Relaxed point defects in Ca3Sn2O7 (Cmc21)

Each is one defect in a periodic cell, named by the atoms that it adds and removes. Nearby atoms may have rearranged, and its site needn't be the most stable one. Unless it was free, the lattice is the bulk crystal's, which may come from another functional.

Na in place of one Ca atom (Ca23NaO56Sn16, atomic moments summing to 0.8 μB), relaxed in r2SCAN:
96
Lattice="0 0 11.4406 9.8305 2.7806 5.7203 0 11.1223 5.7203" pbc="T T T"
Ca 0.037 4.231 2.834
Sn 1.975 1.403 3.126
O 1.535 5.297 4.321
O 2.343 2.494 4.863
Ca 0.023 1.321 5.695
Ca 0.002 6.869 5.7
O 5.886 1.888 5.795
O 3.939 4.667 5.8
Sn 1.971 4.166 6.02
Sn 1.949 9.746 6.021
Ca 3.755 1.345 6.315
Ca 6.064 4.123 6.344
Ca 3.767 6.91 6.335
O 8.277 3.075 7.154
O 1.539 5.851 7.165
O 1.486 11.376 7.194
O 2.382 3.07 7.718
O 7.42 5.839 7.702
O 2.389 8.626 7.702
Ca 0.008 4.242 8.566
O 5.889 3.65 8.681
O 3.943 6.445 8.659
O 5.893 9.244 8.67
O 3.93 12.029 8.735
Sn 1.987 1.402 8.889
Sn 7.85 4.179 8.875
Sn 1.978 6.954 8.877
Sn 7.867 9.733 8.88
O 0.002 1.964 9.093
O 9.815 4.735 9.093
O 0.007 7.534 9.087
Ca 3.765 4.203 9.22
Ca 6.062 7.001 9.204
Ca 3.762 9.786 9.203
Ca 6.056 12.555 9.183
O 8.285 2.49 10.027
O 1.544 5.275 10.029
O 8.297 8.042 10.014
O 1.528 10.84 10.03
O 2.377 2.496 10.578
O 7.427 5.274 10.573
O 2.392 8.063 10.564
O 7.455 10.834 10.572
Ca 0.014 1.324 11.423
Ca 0.009 6.849 11.41
O 5.929 1.872 11.508
O 3.939 4.687 11.537
O 5.892 7.458 11.528
O 3.942 10.224 11.53
Sn 1.986 4.141 11.744
Sn 7.856 6.943 11.733
Sn 1.974 9.729 11.731
Sn 7.852 12.511 11.726
O 9.822 11.932 11.946
Na 3.767 1.34 12.048
O 9.826 6.379 11.956
O 0.014 9.132 11.959
Ca 6.044 4.11 12.066
Ca 3.764 6.914 12.062
Ca 6.069 9.694 12.058
O 8.301 3.064 12.878
O 1.545 5.858 12.874
O 8.29 8.632 12.877
O 1.535 11.402 12.895
O 7.443 5.841 13.428
O 2.386 8.622 13.427
O 7.452 11.413 13.432
O 2.267 3.146 13.514
Ca 0.009 9.819 14.284
Ca 9.827 12.599 14.274
O 5.898 3.668 14.379
O 3.94 6.457 14.398
O 5.895 9.245 14.386
O 3.94 12 14.351
Sn 7.863 4.176 14.594
Sn 1.97 6.955 14.587
Sn 7.867 9.738 14.588
O 0.005 7.538 14.814
Ca 3.768 4.207 14.921
Ca 6.07 7 14.917
Ca 3.762 9.775 14.891
Ca 6.045 12.532 14.925
O 8.3 2.494 15.74
O 8.291 8.052 15.735
O 1.551 10.831 15.745
O 7.431 5.283 16.285
O 2.373 8.068 16.296
O 7.467 10.833 16.292
O 5.89 7.47 17.243
O 3.947 10.138 17.236
Sn 7.855 6.947 17.455
Sn 7.897 12.495 17.456
O 9.821 6.383 17.659
Ca 6.091 9.709 17.795
O 8.29 8.635 18.6
O 7.454 11.404 19.149

Na in place of one Ca atom (Ca59NaO140Sn40, charge -1), relaxed in r2SCAN:
240
Lattice="9.8305 2.7806 11.4406 -9.8305 2.7806 11.4406 0 -11.1223 11.4406" pbc="T T T"
Ca 0.002 -1.308 2.841
O -1.555 -0.294 4.3
O 1.532 -0.283 4.315
Ca -0.003 -4.25 5.701
Ca 0.013 1.313 5.688
Sn -1.975 -1.396 6.018
Sn 1.964 -1.4 6.011
O -0.007 -1.975 6.241
Ca 3.755 1.334 6.311
Ca -3.773 1.35 6.351
O -1.541 0.293 7.158
O 1.536 0.281 7.167
O -2.387 -2.493 7.718
O 2.367 -2.498 7.72
Ca 0.005 -6.882 8.572
Ca 0.002 -1.313 8.561
O -3.94 0.887 8.669
O 3.938 0.889 8.658
Sn -1.974 -4.163 8.879
Sn 1.969 -4.171 8.882
Sn -1.973 1.397 8.876
Sn 1.972 1.397 8.871
O -0.003 -3.592 9.096
O 0.002 1.966 9.091
Ca -3.767 -1.346 9.21
Ca 3.761 -1.348 9.198
Ca -6.07 1.424 9.221
Ca 6.061 1.432 9.196
O -1.547 -5.85 10.019
O 1.538 -5.85 10.031
O -1.536 -0.294 10.018
O 1.542 -0.287 10.023
O -2.385 -3.064 10.578
O 2.381 -3.062 10.574
O -2.353 2.479 10.584
O 2.383 2.494 10.574
Ca 0.017 -9.808 11.427
Ca 0.002 -4.257 11.42
Ca -0.006 1.315 11.416
O -3.936 -0.881 11.535
O 3.936 -0.889 11.528
O -5.893 1.785 11.527
O 5.885 1.884 11.525
Sn -1.976 -6.958 11.737
Sn 1.985 -6.983 11.75
Sn -1.974 -1.391 11.739
Sn 1.967 -1.396 11.738
Sn -7.854 1.405 11.749
Sn 7.857 1.384 11.735
O -0.009 -7.523 11.939
O -0.003 -1.971 11.953
Ca -3.774 -4.203 12.065
Ca 3.758 -4.206 12.072
Ca -6.069 -1.401 12.065
Ca 6.062 -1.433 12.064
Ca 3.762 1.348 12.064
Ca -3.783 1.385 12.071
O -1.548 -5.268 12.879
O 1.537 -5.262 12.875
O -1.531 0.284 12.889
O 1.539 0.293 12.881
O -8.363 3.029 12.927
O 8.268 3.076 12.873
O -2.393 -8.056 13.434
O -2.381 -2.494 13.439
O 2.374 -2.487 13.442
O 7.438 0.283 13.433
O -2.35 3.065 13.445
O 2.382 3.066 13.437
O 2.268 -7.973 13.518
O -7.474 0.283 13.45
Ca 0.018 -6.888 14.279
Ca -0.002 -1.311 14.278
O -3.942 -4.668 14.386
O 3.936 -4.666 14.402
O -5.896 -1.89 14.39
O 5.886 -1.895 14.391
O -3.941 0.895 14.398
O 3.937 0.888 14.39
Sn -1.974 -9.725 14.596
Sn 1.983 -9.721 14.563
Sn -1.972 -4.168 14.598
Sn 1.965 -4.168 14.593
Sn -7.866 -1.383 14.599
Sn 7.854 -1.385 14.596
Sn -1.972 1.394 14.598
Sn 1.971 1.396 14.599
O -0.009 -9.167 14.816
O -0.004 -3.586 14.817
O 0.002 1.966 14.82
Ca -3.768 -6.906 14.926
Ca 3.759 -6.915 14.933
Ca -6.066 -4.127 14.924
Ca 6.063 -4.134 14.929
Ca -3.769 -1.346 14.923
Ca 3.764 -1.349 14.928
Ca 6.062 1.433 14.925
Ca -6.076 1.453 14.917
O -1.543 -5.854 15.743
O -8.296 -3.074 15.741
O 8.286 -3.069 15.746
O -1.54 -0.292 15.745
O 1.538 -0.29 15.744
O 1.527 -5.831 15.762
O -2.392 -8.627 16.299
O 2.342 -8.629 16.306
O -2.385 -3.072 16.3
O 2.377 -3.063 16.295
O -7.465 -0.299 16.307
O 7.441 -0.287 16.298
O -2.373 2.488 16.299
O 2.375 2.495 16.3
Ca -0.004 -4.253 17.139
Ca -0.006 1.314 17.144
O -3.946 -6.446 17.244
O -5.893 -3.663 17.244
O 3.934 -6.457 17.259
O 5.887 -3.673 17.255
O -3.941 -0.898 17.25
O 3.937 -0.888 17.254
O -5.893 1.864 17.264
O 5.886 1.89 17.252
Sn -1.979 4.164 17.449
Sn -1.982 -6.956 17.464
Sn 1.962 -6.962 17.456
Sn -7.858 -4.176 17.461
Sn 7.858 -4.177 17.462
Sn -1.974 -1.403 17.458
Sn 1.968 -1.397 17.458
Sn 1.967 4.168 17.464
O -0.012 -7.529 17.685
O -0.002 -1.973 17.676
O -0.005 3.593 17.673
Ca -6.07 -6.997 17.78
Ca 6.065 -6.999 17.778
Ca -3.773 -4.214 17.793
Ca 3.759 -4.217 17.78
Ca -6.067 -1.428 17.789
Ca 6.062 -1.434 17.787
Ca -3.765 1.342 17.778
Ca 3.761 1.352 17.788
O -1.544 -5.267 18.602
O 1.537 -5.274 18.607
O -8.294 -2.491 18.603
O 8.285 -2.488 18.602
O -1.544 0.283 18.602
O 1.537 0.289 18.602
O -2.39 3.063 19.149
O 2.374 -8.05 19.161
O -2.394 -8.048 19.169
O -7.449 -5.276 19.159
O 7.448 -5.275 19.159
O -2.382 -2.498 19.163
O 2.379 -2.494 19.157
O 2.375 3.063 19.158
Ca -0.001 -6.876 20.005
Ca -0.009 -1.315 20
Ca -0.004 4.248 20.001
O -5.894 -7.474 20.072
O 5.889 -7.451 20.106
O -3.943 -4.681 20.115
O 3.937 -4.669 20.108
O -5.894 -1.895 20.108
O 5.887 -1.887 20.111
O -3.946 0.882 20.105
O 3.935 0.895 20.114
Sn -7.844 -6.948 20.34
Sn 7.859 -6.944 20.319
Sn -1.976 -4.173 20.326
Sn 1.968 -4.161 20.319
Sn -1.981 1.394 20.315
Sn 1.963 1.396 20.321
O -0.003 -3.588 20.537
O -0.013 1.962 20.521
Ca 3.765 -6.908 20.643
Ca 6.063 -4.126 20.645
Ca 3.761 -1.344 20.646
Ca -3.799 -6.921 20.693
Ca -6.069 -4.139 20.665
Ca -3.771 -1.356 20.651
O -8.301 -8.635 21.463
O 8.28 -8.635 21.457
O -1.512 -5.846 21.464
O 1.546 -5.849 21.463
O -1.548 -0.293 21.462
O 1.532 -0.298 21.455
O -7.451 -5.842 22.02
O 7.435 -5.841 22.011
O -2.391 -3.077 22.028
O 2.382 -3.065 22.018
O -2.389 2.493 22.013
O 2.329 2.477 22.028
Ca 0 -4.248 22.862
Ca 0.003 1.322 22.857
O -3.898 -6.455 22.971
O 3.941 -6.45 22.971
O 5.886 -3.663 22.971
O -5.897 -3.641 22.975
O -3.944 -0.886 22.972
O 3.933 -0.874 22.968
Sn -1.963 -6.955 23.178
Sn 1.974 -6.958 23.177
Sn -1.979 -1.401 23.179
Sn 1.969 -1.391 23.176
O 0.007 -7.53 23.396
O -0.003 -1.97 23.394
O -0.007 3.594 23.39
Na -6.032 -7.046 23.485
Ca 6.066 -6.999 23.501
Ca -3.795 -4.256 23.508
Ca 3.763 -4.212 23.504
O -1.519 -5.272 24.337
O 1.546 -5.27 24.323
O -1.543 0.291 24.319
O 1.531 0.285 24.327
O -2.372 -2.486 24.886
O 2.38 -2.493 24.875
Ca -0.004 -6.876 25.723
Ca -0.008 -1.309 25.718
O 5.886 -7.451 25.831
O 3.937 -4.669 25.828
O -3.937 -4.648 25.844
O -5.9 -7.433 25.921
Sn -1.968 -4.16 26.038
Sn 1.97 -4.161 26.04
Ca -3.777 -6.898 26.32
O 0.002 -3.584 26.262
O -0.009 1.964 26.26
Ca 3.762 -6.907 26.366
O -1.534 -5.844 27.186
O 1.539 -5.849 27.183
O -2.375 -3.065 27.743
O 2.379 -3.063 27.738
Ca -0.002 -4.247 28.589
O -3.946 -6.454 28.676
O 3.935 -6.455 28.682
O 0 -1.967 29.122
O -1.549 -5.274 30.042
O 1.533 -5.271 30.049
O 0 -3.6 31.973

Sb in place of one Sn atom (Ca24O56SbSn15, charge -1), loosely relaxed in r2SCAN:
96
Lattice="0 0 11.4406 9.8305 2.7806 5.7203 0 11.1223 5.7203" pbc="T T T"
Ca 0.006 4.253 2.84
Sb 2.037 1.407 3.147
O 1.553 5.253 4.298
O 2.493 2.554 4.933
Ca 0.017 1.293 5.671
O 5.893 1.874 5.806
O 3.964 4.742 5.856
Sn 1.994 4.183 6.049
Sn 1.97 9.682 5.977
Ca 6.073 4.12 6.332
Ca 3.782 1.308 6.372
Ca 3.801 6.953 6.361
O 1.55 11.341 7.062
O 8.291 3.057 7.166
O 1.515 5.851 7.172
O 7.336 5.838 7.673
O 2.391 8.611 7.709
O 2.359 3.074 7.752
Ca 0 4.228 8.549
Ca 0.015 9.849 8.538
O 5.864 3.618 8.641
O 4.038 11.93 8.616
O 3.935 6.458 8.66
O 5.895 9.198 8.663
Sn 1.972 1.384 8.876
Sn 7.793 4.19 8.889
Sn 1.967 6.958 8.878
Sn 7.856 9.72 8.879
O 0 7.555 9.095
Ca 3.771 4.223 9.174
O 9.665 4.832 9.15
Ca 6.043 6.983 9.237
Ca 3.768 9.748 9.222
Ca 6.092 12.55 9.205
O 8.279 2.479 10.031
O 1.515 5.265 10.004
O 8.294 8.037 10.024
O 1.546 10.733 10.069
O 2.376 2.482 10.573
O 7.302 5.292 10.592
O 2.386 8.003 10.599
O 7.441 10.829 10.566
Ca 0.009 1.315 11.431
O 3.964 4.741 11.429
Ca 0.001 6.858 11.412
Ca 9.825 9.623 11.412
O 5.888 1.872 11.532
O 5.895 7.495 11.555
O 3.949 10.196 11.558
Sn 2.001 4.187 11.71
Sn 7.85 6.928 11.738
Sn 7.862 12.498 11.738
Sn 1.967 9.684 11.759
O 9.827 6.361 11.945
O 9.815 11.885 11.94
Ca 3.761 1.299 12.036
O 0.008 3.592 11.971
Ca 6.022 4.105 12.088
Ca 3.789 6.922 12.076
Ca 6.078 9.702 12.075
O 8.294 3.066 12.881
O 1.542 5.866 12.868
O 8.3 8.619 12.888
O 1.548 11.409 12.876
O 2.551 3.138 13.354
O 7.449 5.841 13.443
O 7.438 11.392 13.431
O 2.381 8.612 13.457
O 5.897 3.667 14.408
O 3.951 6.446 14.386
O 5.903 9.229 14.388
O 3.95 12.004 14.399
Sn 7.863 4.172 14.598
Sn 1.973 6.934 14.592
Sn 7.87 9.731 14.599
O 9.826 4.739 14.825
Ca 6.075 6.999 14.922
Ca 3.777 9.764 14.908
Ca 6.072 12.531 14.933
Ca 3.788 4.228 14.978
O 8.298 2.485 15.744
O 8.312 8.047 15.741
O 1.55 10.796 15.691
O 7.443 5.28 16.286
O 2.381 8.012 16.292
O 7.448 10.824 16.297
O 5.904 7.494 17.21
O 3.952 10.184 17.206
Sn 7.856 6.941 17.458
Sn 7.861 12.496 17.458
O 9.814 11.895 17.716
Ca 6.063 9.702 17.791
O 8.302 8.621 18.608
O 7.448 11.392 19.159
Ca 9.824 12.568 20.002
O 9.829 10.289 20.54

Sb in place of one Sn atom (Ca60O140SbSn39, charge +1), relaxed in r2SCAN:
240
Lattice="9.8305 2.7806 11.4406 -9.8305 2.7806 11.4406 0 -11.1223 11.4406" pbc="T T T"
Ca -0.019 -1.34 2.847
O -1.521 -0.276 4.306
O 1.558 -0.232 4.256
Ca -0.005 -4.246 5.706
Ca -0.033 1.311 5.724
Sn -1.975 -1.398 6.015
Sn 1.984 -1.39 6.027
O 0.012 -1.945 6.203
Ca -3.766 1.355 6.341
Ca 3.774 1.364 6.356
O 1.539 0.298 7.142
O -1.547 0.281 7.168
O -2.365 -2.497 7.714
O 2.386 -2.493 7.717
Ca -0.001 -6.874 8.556
Ca -0.007 -1.319 8.561
O -3.941 0.896 8.669
O 3.937 0.884 8.664
Sn -1.971 -4.169 8.878
Sn 1.974 -4.168 8.877
Sn -1.973 1.393 8.88
Sn 1.971 1.39 8.874
O 0.002 -3.597 9.09
O 0.002 1.964 9.08
Ca 3.768 -1.354 9.217
Ca -3.762 -1.349 9.2
Ca -6.063 1.432 9.207
Ca 6.061 1.429 9.211
O -1.535 -5.853 10.027
O 1.542 -5.852 10.026
O -1.54 -0.289 10.023
O 1.538 -0.295 10.014
O -2.375 -3.07 10.577
O 2.374 -3.073 10.58
O -2.377 2.496 10.573
O 2.379 2.497 10.566
Ca -0.018 -9.813 11.404
Ca 0.001 -4.244 11.424
Ca 0 1.311 11.418
O -3.942 -0.894 11.526
O 3.938 -0.893 11.534
O 5.89 1.893 11.539
O -5.9 1.9 11.556
Sn -1.969 -6.961 11.736
Sn 1.951 -6.966 11.732
Sn -1.974 -1.398 11.735
Sn 1.969 -1.397 11.735
Sn -7.858 1.377 11.741
Sn 7.855 1.385 11.736
O 0 -7.546 11.97
O -0.002 -1.968 11.954
Ca -3.765 -4.221 12.059
Ca 3.762 -4.223 12.06
Ca -6.066 -1.442 12.059
Ca 6.065 -1.436 12.061
Ca -3.76 1.343 12.057
Ca 3.76 1.349 12.062
O -1.537 -5.279 12.887
O 1.537 -5.3 12.899
O -1.546 0.291 12.88
O 1.537 0.287 12.881
O -8.286 3.117 12.936
O 8.303 3.068 12.89
O -2.38 -2.496 13.434
O 2.373 -2.503 13.432
O -7.474 0.303 13.448
O 7.469 0.296 13.445
O -2.389 3.07 13.435
O 2.377 3.065 13.433
O -2.347 -8.056 13.452
O 2.354 -8.114 13.473
Ca -0.025 -6.854 14.281
Ca -0.004 -1.313 14.284
O -3.943 -4.671 14.388
O 3.94 -4.658 14.389
O -5.892 -1.868 14.394
O 5.888 -1.878 14.389
O -3.941 0.903 14.385
O 3.935 0.89 14.387
Sn -1.973 -9.737 14.592
Sb 1.966 -9.728 14.594
Sn -1.978 -4.161 14.597
Sn 1.968 -4.163 14.6
Sn -7.864 -1.386 14.595
Sn 7.857 -1.388 14.596
Sn -1.97 1.401 14.595
Sn 1.968 1.396 14.596
O 0.063 -9.169 14.804
O -0.003 -3.601 14.812
O -0.002 1.972 14.814
Ca -3.766 -6.91 14.918
Ca 3.774 -6.886 14.9
Ca -6.068 -4.12 14.919
Ca 6.069 -4.118 14.921
Ca -3.76 -1.342 14.922
Ca 3.759 -1.349 14.921
Ca -6.058 1.395 14.928
Ca 6.054 1.426 14.924
O 1.544 -5.867 15.729
O -1.545 -5.844 15.747
O -8.289 -3.062 15.749
O 8.288 -3.069 15.745
O -1.547 -0.286 15.741
O 1.539 -0.29 15.742
O 2.374 -8.666 16.236
O -2.334 -8.639 16.294
O -2.382 -3.063 16.297
O 2.372 -3.072 16.301
O -7.449 -0.258 16.284
O 7.456 -0.282 16.294
O -2.388 2.497 16.294
O 2.379 2.493 16.298
Ca -0.005 -4.233 17.146
Ca 0.002 1.312 17.142
O -3.939 -6.472 17.246
O 3.93 -6.481 17.223
O -5.89 -3.675 17.249
O -3.946 -0.884 17.249
O 3.94 -0.892 17.248
O -5.896 1.915 17.228
O 5.894 1.897 17.243
O 5.889 -3.677 17.25
Sn 1.964 -6.952 17.448
Sn -1.967 -6.955 17.455
Sn -7.859 -4.179 17.46
Sn 7.858 -4.182 17.457
Sn -1.976 -1.392 17.457
Sn 1.972 -1.395 17.457
Sn -1.97 4.161 17.458
Sn 1.971 4.161 17.459
O 0.008 -7.536 17.659
O -0.003 -1.96 17.674
O 0 3.592 17.678
Ca -6.068 -6.994 17.791
Ca 6.064 -6.994 17.782
Ca -3.765 -4.222 17.781
Ca 3.763 -4.221 17.778
Ca -6.069 -1.438 17.78
Ca 6.066 -1.436 17.781
Ca 3.768 1.348 17.785
Ca -3.769 1.355 17.788
O -1.537 -5.276 18.602
O 1.539 -5.274 18.596
O -8.289 -2.488 18.601
O 8.289 -2.496 18.605
O -1.545 0.293 18.602
O 1.542 0.29 18.604
O -2.366 -8.063 19.148
O 2.385 -8.074 19.125
O -7.45 -5.27 19.164
O 7.449 -5.274 19.159
O -2.381 -2.497 19.153
O 2.38 -2.498 19.154
O -2.381 3.07 19.16
O 2.376 3.072 19.165
Ca -0.004 -6.873 20.002
Ca 0 -1.312 20.003
Ca 0.002 4.249 20.004
O 5.888 -7.454 20.111
O -5.894 -7.444 20.136
O -3.941 -4.671 20.109
O 3.938 -4.678 20.1
O -5.89 -1.894 20.117
O 5.892 -1.891 20.112
O -3.939 0.898 20.115
O 3.941 0.895 20.113
Sn -7.865 -6.942 20.315
Sn 7.855 -6.946 20.312
Sn -1.972 -4.165 20.315
Sn 1.972 -4.166 20.314
Sn -1.969 1.399 20.318
Sn 1.972 1.397 20.318
O 0 -3.594 20.529
O 0.002 1.972 20.541
Ca -3.754 -6.91 20.634
Ca 3.759 -6.916 20.639
Ca 6.061 -4.132 20.649
Ca -3.761 -1.344 20.641
Ca 3.763 -1.347 20.642
Ca -6.063 -4.132 20.652
O -8.296 -8.613 21.495
O 8.291 -8.627 21.467
O -1.543 -5.85 21.461
O 1.539 -5.854 21.456
O -1.542 -0.286 21.466
O 1.54 -0.285 21.467
O -7.467 -5.852 22.028
O 7.461 -5.857 22.025
O -2.38 -3.065 22.013
O 2.378 -3.068 22.015
O -2.374 2.495 22.022
O 2.385 2.499 22.019
Ca 0.001 -4.246 22.861
Ca -0.003 1.316 22.864
O -3.936 -6.455 22.965
O 3.937 -6.453 22.964
O -5.906 -3.712 23.018
O 5.892 -3.688 22.983
O -3.944 -0.897 22.972
O 3.94 -0.898 22.973
Sn -1.968 -6.958 23.176
Sn 1.969 -6.957 23.175
Sn -1.973 -1.399 23.178
Sn 1.97 -1.398 23.178
O 0 -7.533 23.394
O -0.001 -1.967 23.397
O 0.005 3.614 23.406
Ca -6.053 -6.984 23.464
Ca 6.055 -6.99 23.504
Ca -3.755 -4.217 23.503
Ca 3.759 -4.215 23.508
O -1.543 -5.271 24.32
O 1.54 -5.273 24.323
O -1.544 0.287 24.324
O 1.542 0.293 24.322
O -2.384 -2.499 24.877
O 2.374 -2.492 24.88
Ca 0.003 -6.871 25.722
Ca 0.001 -1.318 25.726
O 5.891 -7.451 25.832
O -5.965 -7.44 25.842
O -3.942 -4.685 25.826
O 3.939 -4.672 25.833
Sn -1.972 -4.167 26.036
Sn 1.971 -4.165 26.038
O -0.001 -3.597 26.258
O -0.002 1.96 26.259
Ca -3.77 -6.915 26.373
Ca 3.762 -6.912 26.366
O -1.549 -5.856 27.18
O 1.54 -5.848 27.189
O -2.384 -3.069 27.735
O 2.381 -3.067 27.74
Ca 0.002 -4.25 28.584
O -3.939 -6.452 28.688
O 3.938 -6.451 28.696
O 0 -1.97 29.115
O -1.544 -5.273 30.041
O 1.54 -5.278 30.053
O -0.003 -3.593 31.974

Sb in place of one Sn atom (Ca24O56SbSn15, charge +1), loosely relaxed in HSE06:
96
Lattice="0 0 11.4406 9.8305 2.7806 5.7203 0 11.1223 5.7203" pbc="T T T"
Sb 1.963 1.395 3.155
O 0.069 1.942 3.358
O 1.547 5.259 4.292
O 2.368 2.448 4.79
O 5.895 1.89 5.808
O 3.919 4.639 5.78
Sn 1.962 4.164 6.007
Sn 1.973 9.719 6.023
O 0.007 3.598 6.224
O 0.007 9.187 6.243
Ca 6.057 4.125 6.332
Ca 3.763 6.889 6.334
Ca 3.772 1.354 6.358
O 8.293 3.07 7.17
O 1.551 5.848 7.157
O 1.553 11.462 7.221
O 2.39 3.048 7.685
O 7.494 5.846 7.734
O 2.362 8.636 7.722
Ca 9.805 7.048 8.565
O 5.895 3.676 8.664
O 3.93 6.454 8.67
O 5.895 9.247 8.664
O 3.85 12.028 8.678
Sn 1.965 1.396 8.874
Sn 7.857 4.167 8.873
Sn 1.969 6.956 8.876
Sn 7.857 9.746 8.88
O 0 7.505 9.095
Ca 3.762 4.211 9.2
Ca 6.07 7.003 9.186
Ca 3.77 9.74 9.203
Ca 6.059 12.557 9.207
O 8.3 2.504 10.025
O 1.551 5.272 10.023
O 8.278 8.061 10.028
O 1.565 10.895 9.972
O 2.362 2.497 10.574
O 7.507 5.261 10.575
O 2.377 8.081 10.565
O 7.455 10.84 10.58
Ca 9.822 9.668 11.435
O 5.9 1.893 11.518
Ca 9.795 4.098 11.453
O 5.895 7.431 11.514
O 3.926 10.249 11.512
O 3.916 4.632 11.566
Sn 1.954 4.156 11.733
Sn 7.859 6.945 11.736
Sn 1.98 9.73 11.747
Sn 7.855 12.507 11.74
O 0.01 9.184 11.925
Ca 3.775 1.354 12.013
O 0.003 3.59 11.959
Ca 6.071 4.128 12.055
Ca 3.762 6.893 12.053
Ca 6.062 9.676 12.055
O 8.277 3.062 12.889
O 1.543 5.826 12.893
O 8.282 8.624 12.886
O 1.542 11.411 12.875
O 7.455 5.841 13.431
O 2.373 8.627 13.436
O 7.471 11.412 13.442
O 2.348 2.998 13.474
Ca 9.82 7.029 14.287
Ca 9.807 12.553 14.296
O 5.891 3.662 14.382
O 3.931 6.462 14.383
O 5.897 9.235 14.386
O 3.924 12.008 14.403
Sn 7.85 4.176 14.598
Sn 1.971 6.959 14.6
Sn 7.855 9.736 14.6
O 9.828 4.739 14.8
O 0.002 7.521 14.812
Ca 3.77 4.24 14.898
Ca 6.065 6.998 14.919
Ca 3.769 9.769 14.926
Ca 6.062 12.554 14.915
O 8.275 2.49 15.744
O 8.279 8.05 15.749
O 1.535 10.849 15.772
O 7.462 5.268 16.301
O 2.377 8.056 16.299
O 7.459 10.839 16.297
Ca 9.814 4.093 17.132
Ca 9.826 9.664 17.154
O 5.897 7.433 17.26
O 3.923 10.24 17.267
Sn 7.859 6.939 17.459
Sn 7.856 12.505 17.457
Ca 6.068 9.675 17.775
O 8.284 8.626 18.608
O 7.457 11.413 19.158
Ca 9.823 12.587 20.011

Sb in place of one Sn atom (Ca24O56SbSn15, charge -1), loosely relaxed in HSE06:
96
Lattice="0 0 11.4406 9.8305 2.7806 5.7203 0 11.1223 5.7203" pbc="T T T"
Sb 2.053 1.414 3.146
O 1.559 5.253 4.3
O 2.513 2.56 4.938
Ca 0.018 1.293 5.668
O 5.899 1.872 5.802
O 3.961 4.748 5.861
Sn 1.966 9.683 5.973
Sn 1.999 4.178 6.05
Ca 6.074 4.115 6.331
Ca 3.784 1.304 6.374
Ca 3.802 6.951 6.362
O 1.56 11.339 7.044
O 8.283 3.057 7.168
O 1.524 5.845 7.173
O 7.327 5.837 7.669
O 2.382 8.61 7.708
O 2.356 3.075 7.756
Ca 0.018 9.848 8.544
O 5.871 3.62 8.643
Ca 0 4.225 8.559
Ca 9.829 7.027 8.573
O 4.029 11.925 8.614
O 3.928 6.465 8.659
O 5.9 9.197 8.662
Sn 1.971 1.383 8.876
Sn 7.789 4.196 8.896
Sn 1.965 6.956 8.879
Sn 7.854 9.721 8.877
O 0 7.547 9.096
Ca 3.771 4.232 9.17
O 9.63 4.843 9.164
Ca 6.041 6.986 9.236
Ca 3.767 9.742 9.224
Ca 6.092 12.55 9.199
O 8.268 2.477 10.03
O 1.518 5.264 10.008
O 8.283 8.04 10.028
O 1.55 10.722 10.073
O 2.376 2.484 10.57
O 7.283 5.296 10.596
O 2.38 7.999 10.6
O 7.446 10.831 10.564
Ca 0.007 1.315 11.438
O 3.958 4.748 11.419
Ca 0.001 6.859 11.422
Ca 9.825 9.624 11.42
O 5.894 1.869 11.532
O 5.901 7.497 11.555
O 3.945 10.193 11.559
Sn 2.009 4.186 11.713
Sn 7.848 6.925 11.739
Sn 7.863 12.499 11.74
Sn 1.966 9.684 11.756
O 9.828 6.367 11.946
O 9.813 11.89 11.933
Ca 3.761 1.289 12.022
O 0.011 3.597 11.975
Ca 6.014 4.1 12.087
Ca 3.789 6.92 12.072
Ca 6.081 9.696 12.073
O 8.285 3.065 12.88
O 1.549 5.864 12.87
O 8.294 8.616 12.889
O 1.557 11.41 12.875
O 2.575 3.146 13.347
O 7.454 5.841 13.446
O 7.442 11.392 13.43
O 2.375 8.611 13.453
O 5.904 3.669 14.41
O 3.947 6.452 14.385
O 5.909 9.233 14.385
O 3.945 12.004 14.398
Sn 7.867 4.173 14.598
Sn 1.972 6.934 14.592
Sn 7.872 9.734 14.598
O 9.828 4.732 14.826
Ca 6.078 7.008 14.918
Ca 3.777 9.767 14.902
Ca 6.076 12.535 14.931
Ca 3.792 4.241 14.979
O 8.29 2.485 15.744
O 8.307 8.05 15.744
O 1.559 10.791 15.681
O 7.452 5.281 16.287
O 2.371 8.013 16.294
O 7.452 10.825 16.297
O 5.91 7.492 17.205
O 3.948 10.172 17.2
Sn 7.855 6.941 17.461
Sn 7.864 12.496 17.458
O 9.814 11.899 17.72
Ca 6.065 9.695 17.787
O 8.294 8.619 18.608
O 7.45 11.391 19.157
Ca 9.821 12.566 20.009
O 9.827 10.28 20.539
